Relaxed structures from a DFT study of C on O's site next to Zr on Ga's site in Ga2O3 (C2/m); at a 6-fold site of Ga and a 4-fold site of O

They can include metastable forms, forms that only their symmetry keeps from distorting, and reference structures, such as a clean host or a free molecule. Many lattices were held, and may come from another functional. Learned potentials proposed many of the starting structures, and made any amorphous part.

A supercell with the defect (1 C, 31 Ga, 47 O and 1 Zr atoms, charge -1), relaxed in r2SCAN:
80
Lattice="-7.5171 -1.5199 5.6388 -6.1283 7.5996 -0.0022 -4.7395 -7.5996 -5.6432" pbc="T T T"
O -8.824 -3.039 -5.275
Ga -6.952 -6.078 -4.571
Ga -6.973 -3.035 -4.557
O -5.031 -6.073 -4.308
O -11.157 -1.519 -4.296
Ga -10.15 -3.018 -3.96
Ga -10.172 0 -4.007
O -7.286 -7.597 -3.425
O -7.307 -4.568 -3.401
O -7.369 -1.515 -3.432
O -9.769 3.141 -2.287
O -9.668 -6.079 -2.21
O -9.672 -3.04 -2.192
O -3.56 -1.506 -2.216
O -9.762 -0.057 -2.24
Ga -12.989 -3.068 -1.705
Ga -6.866 -1.477 -1.659
Ga -12.903 0.002 -1.659
Ga -6.861 1.538 -1.652
Ga -6.78 -4.554 -1.638
O -5.859 -2.992 -1.388
O -11.984 -1.563 -1.4
O -5.796 0 -1.432
O -11.897 1.524 -1.382
O -5.76 3.048 -1.434
O -11.941 -4.547 -1.347
Ga -9.955 1.574 -1.166
Ga -10.026 -7.605 -1.075
Ga -10.029 -4.562 -1.057
Ga -3.945 -3.006 -1.05
Ga -3.924 0.004 -1.057
Ga -10.084 -1.541 -1.032
O -8.141 -4.588 -0.355
O -14.299 -3.052 -0.364
O -14.27 0.002 -0.384
C -8.201 1.568 -0.367
O -8.155 4.666 -0.399
O -8.183 -1.585 -0.348
O -2.031 0.023 -0.335
O -10.225 -6.097 0.318
O -16.353 -1.508 0.327
O -4.084 -1.478 0.348
O -4.077 1.528 0.347
O -10.293 3.201 0.348
O -10.222 -3.098 0.356
O -10.369 -0.191 0.413
Ga -8.316 3.064 0.918
Ga -8.332 -3.091 1.045
Ga -14.483 -1.536 1.034
Ga -14.455 1.499 1.03
Ga -8.323 6.087 1.031
Zr -8.409 0.128 1.148
O -12.587 -4.542 1.338
O -6.438 -3.028 1.413
O -12.605 -1.576 1.374
O -6.345 -0.007 1.445
O -12.547 1.535 1.363
O -6.391 3.066 1.438
Ga -11.575 -6.052 1.599
Ga -11.551 -3.051 1.658
Ga -5.376 -1.55 1.671
Ga -11.677 -0.036 1.7
Ga -5.386 1.554 1.656
Ga -11.545 3.052 1.671
O -8.695 -4.606 2.196
O -14.776 -0.012 2.159
O -8.674 4.555 2.158
O -8.724 -1.674 2.281
O -8.828 1.646 2.405
O -11.05 -0.005 3.428
O -11.058 3.051 3.441
O -11.038 6.062 3.439
Ga -8.209 -1.573 4.026
Ga -14.33 3.01 3.963
Ga -8.198 1.537 4.106
O -7.215 -0.02 4.22
O -13.319 4.529 4.282
Ga -11.419 1.524 4.58
Ga -11.427 4.547 4.596
O -9.562 1.52 5.346

A supercell with the defect (1 C, 31 Ga, 47 O and 1 Zr atoms, charge -1), relaxed in HSE06:
80
Lattice="-7.5171 -1.5199 5.6388 -6.1283 7.5996 -0.0022 -4.7395 -7.5996 -5.6432" pbc="T T T"
O -8.82 -3.038 -5.264
Ga -6.949 -6.08 -4.571
Ga -6.97 -3.037 -4.558
O -5.026 -6.073 -4.308
O -11.152 -1.521 -4.302
Ga -10.156 -3.022 -3.964
Ga -10.178 -0.003 -4.016
O -7.259 -7.597 -3.423
O -7.283 -4.569 -3.399
O -7.344 -1.517 -3.432
O -9.794 3.145 -2.296
O -9.689 -6.078 -2.21
O -9.699 -3.041 -2.194
O -3.587 -1.507 -2.217
O -9.784 -0.059 -2.249
Ga -12.98 -3.071 -1.702
Ga -6.858 -1.481 -1.66
Ga -12.898 0.002 -1.656
Ga -6.776 -4.556 -1.635
Ga -6.855 1.541 -1.649
O -5.866 -2.995 -1.382
O -11.991 -1.563 -1.393
O -5.805 -0.002 -1.418
O -11.9 1.524 -1.374
O -5.766 3.053 -1.423
O -11.949 -4.554 -1.346
Ga -9.953 1.576 -1.193
Ga -10.024 -7.604 -1.075
Ga -10.033 -4.563 -1.057
Ga -3.929 0.003 -1.056
Ga -3.951 -3.007 -1.048
Ga -10.091 -1.541 -1.036
O -8.142 -4.587 -0.361
O -14.3 -3.05 -0.375
O -8.186 -1.583 -0.361
O -14.27 0.005 -0.393
C -8.214 1.579 -0.379
O -8.158 4.672 -0.409
O -2.032 0.022 -0.344
O -10.22 -6.095 0.33
O -16.346 -1.508 0.338
O -10.22 -3.103 0.367
O -4.084 -1.472 0.361
O -10.364 -0.211 0.428
O -4.075 1.527 0.361
O -10.291 3.223 0.365
Ga -8.32 3.066 0.913
Ga -14.477 -1.536 1.037
Ga -14.448 1.502 1.033
Ga -8.321 6.086 1.032
Ga -8.332 -3.088 1.052
Zr -8.409 0.123 1.12
O -12.583 -4.541 1.33
O -6.435 -3.024 1.41
O -12.6 -1.574 1.374
O -6.349 -0.003 1.444
O -12.537 1.535 1.36
O -6.385 3.064 1.431
Ga -11.582 -6.051 1.591
Ga -11.558 -3.051 1.656
Ga -5.386 -1.544 1.669
Ga -11.677 -0.036 1.698
Ga -5.393 1.553 1.657
Ga -11.551 3.057 1.668
O -8.667 -4.604 2.201
O -14.747 -0.01 2.16
O -8.646 4.553 2.162
O -8.701 -1.665 2.284
O -8.81 1.614 2.401
O -11.081 -0.006 3.431
O -11.078 3.05 3.439
O -11.062 6.065 3.436
Ga -8.202 -1.57 4.028
Ga -14.323 3.015 3.969
Ga -8.197 1.529 4.101
O -7.217 -0.02 4.24
O -13.32 4.533 4.287
Ga -11.423 1.524 4.579
Ga -11.427 4.548 4.593
O -9.563 1.518 5.337

A supercell with the defect (1 C, 31 Ga, 47 O and 1 Zr atoms, charge -1), relaxed in PBEsol:
80
Lattice="-7.5171 -1.5199 5.6388 -6.1283 7.5996 -0.0022 -4.7395 -7.5996 -5.6432" pbc="T T T"
O -8.824 -3.038 -5.275
Ga -6.952 -6.079 -4.566
Ga -6.973 -3.035 -4.552
O -5.029 -6.074 -4.31
O -11.155 -1.52 -4.297
Ga -10.149 -3.018 -3.958
Ga -10.173 -0.001 -4.005
O -7.291 -7.599 -3.424
O -7.313 -4.569 -3.398
O -7.375 -1.514 -3.43
O -9.762 3.137 -2.287
O -9.664 -6.08 -2.213
O -9.664 -3.038 -2.191
O -3.553 -1.507 -2.217
O -9.755 -0.056 -2.239
Ga -12.988 -3.068 -1.708
Ga -6.868 -1.476 -1.656
Ga -12.902 0.002 -1.659
Ga -6.862 1.539 -1.654
Ga -6.777 -4.555 -1.638
O -5.862 -2.991 -1.389
O -11.984 -1.563 -1.402
O -5.797 0 -1.437
O -11.897 1.522 -1.381
O -5.762 3.048 -1.436
O -11.942 -4.546 -1.347
Ga -9.954 1.57 -1.16
Ga -10.025 -7.604 -1.078
Ga -10.029 -4.562 -1.062
Ga -3.947 -3.008 -1.054
Ga -3.926 0.003 -1.061
Ga -10.083 -1.539 -1.032
O -8.14 -4.587 -0.355
O -14.298 -3.051 -0.365
O -14.269 0.003 -0.385
C -8.199 1.562 -0.365
O -8.156 4.664 -0.401
O -8.183 -1.576 -0.342
O -2.032 0.022 -0.335
O -10.226 -6.096 0.316
O -16.354 -1.508 0.326
O -4.086 -1.479 0.348
O -4.079 1.526 0.347
O -10.293 3.194 0.346
O -10.221 -3.096 0.356
O -10.366 -0.187 0.416
Ga -8.312 3.059 0.914
Ga -8.33 -3.089 1.045
Ga -14.481 -1.536 1.036
Ga -14.453 1.5 1.032
Ga -8.323 6.085 1.034
Zr -8.416 0.13 1.165
O -12.585 -4.542 1.336
O -6.436 -3.027 1.413
O -12.602 -1.576 1.371
O -6.353 -0.005 1.439
O -12.544 1.536 1.363
O -6.389 3.067 1.438
Ga -11.576 -6.054 1.6
Ga -11.553 -3.052 1.658
Ga -5.381 -1.546 1.67
Ga -11.678 -0.035 1.701
Ga -5.39 1.553 1.654
Ga -11.544 3.054 1.672
O -8.7 -4.604 2.194
O -14.778 -0.011 2.158
O -8.678 4.55 2.156
O -8.723 -1.669 2.276
O -8.836 1.644 2.413
O -11.045 -0.005 3.427
O -11.053 3.052 3.442
O -11.034 6.064 3.437
Ga -8.21 -1.573 4.025
Ga -14.329 3.01 3.96
Ga -8.197 1.537 4.111
O -7.217 -0.02 4.216
O -13.322 4.53 4.28
Ga -11.42 1.524 4.577
Ga -11.429 4.548 4.593
O -9.563 1.519 5.35

A supercell with the defect (1 C, 31 Ga, 47 O and 1 Zr atoms, charge -1), relaxed in RPBE:
80
Lattice="-7.5171 -1.5199 5.6388 -6.1283 7.5996 -0.0022 -4.7395 -7.5996 -5.6432" pbc="T T T"
O -8.835 -3.041 -5.288
Ga -6.963 -6.079 -4.555
Ga -6.98 -3.034 -4.543
O -5.036 -6.074 -4.303
O -11.163 -1.515 -4.282
Ga -10.139 -3.012 -3.952
Ga -10.165 0.003 -3.995
O -7.343 -7.599 -3.416
O -7.361 -4.569 -3.391
O -7.42 -1.513 -3.425
O -9.703 3.127 -2.285
O -9.62 -6.081 -2.224
O -9.609 -3.035 -2.196
O -3.507 -1.509 -2.224
O -9.698 -0.055 -2.238
Ga -12.999 -3.066 -1.713
Ga -6.878 -1.472 -1.657
Ga -12.907 0.002 -1.66
Ga -6.78 -4.556 -1.64
Ga -6.872 1.537 -1.65
O -5.788 0.001 -1.464
O -5.755 3.045 -1.457
O -11.933 -4.54 -1.356
O -5.855 -2.989 -1.406
O -11.974 -1.564 -1.422
O -11.888 1.521 -1.401
Ga -10.018 -7.606 -1.09
Ga -10.017 -4.562 -1.075
Ga -3.938 -3.012 -1.065
Ga -3.917 0.003 -1.071
Ga -9.94 1.562 -1.131
Ga -10.07 -1.537 -1.037
O -14.289 -3.053 -0.351
O -14.26 0 -0.371
O -8.146 4.66 -0.388
O -8.131 -4.588 -0.345
O -8.171 -1.568 -0.322
O -2.025 0.023 -0.323
C -8.178 1.551 -0.338
O -10.239 -6.098 0.301
O -10.23 -3.089 0.342
O -16.368 -1.508 0.312
O -4.096 -1.483 0.332
O -4.091 1.527 0.329
O -10.306 3.173 0.327
O -10.374 -0.156 0.396
Ga -8.312 3.057 0.922
Ga -8.336 -3.089 1.049
Ga -14.493 -1.534 1.043
Ga -14.47 1.498 1.041
Ga -8.333 6.086 1.044
Zr -8.42 0.135 1.188
O -12.589 -4.546 1.355
O -6.441 -3.03 1.426
O -12.607 -1.575 1.375
O -6.356 -0.01 1.442
O -12.558 1.536 1.37
O -6.396 3.074 1.461
Ga -11.566 -6.058 1.612
Ga -11.546 -3.053 1.66
Ga -5.372 -1.55 1.672
Ga -11.676 -0.033 1.701
Ga -5.39 1.554 1.65
Ga -11.539 3.049 1.675
O -8.752 -4.604 2.199
O -14.841 -0.012 2.168
O -8.732 4.551 2.159
O -8.771 -1.67 2.28
O -8.87 1.661 2.42
O -10.993 -0.005 3.414
O -11.016 3.054 3.437
O -10.985 6.061 3.431
Ga -8.219 -1.576 4.022
Ga -14.336 3.006 3.955
Ga -8.194 1.541 4.112
O -7.211 -0.022 4.185
O -13.319 4.528 4.266
Ga -11.41 1.523 4.568
Ga -11.424 4.549 4.589
O -9.553 1.519 5.36
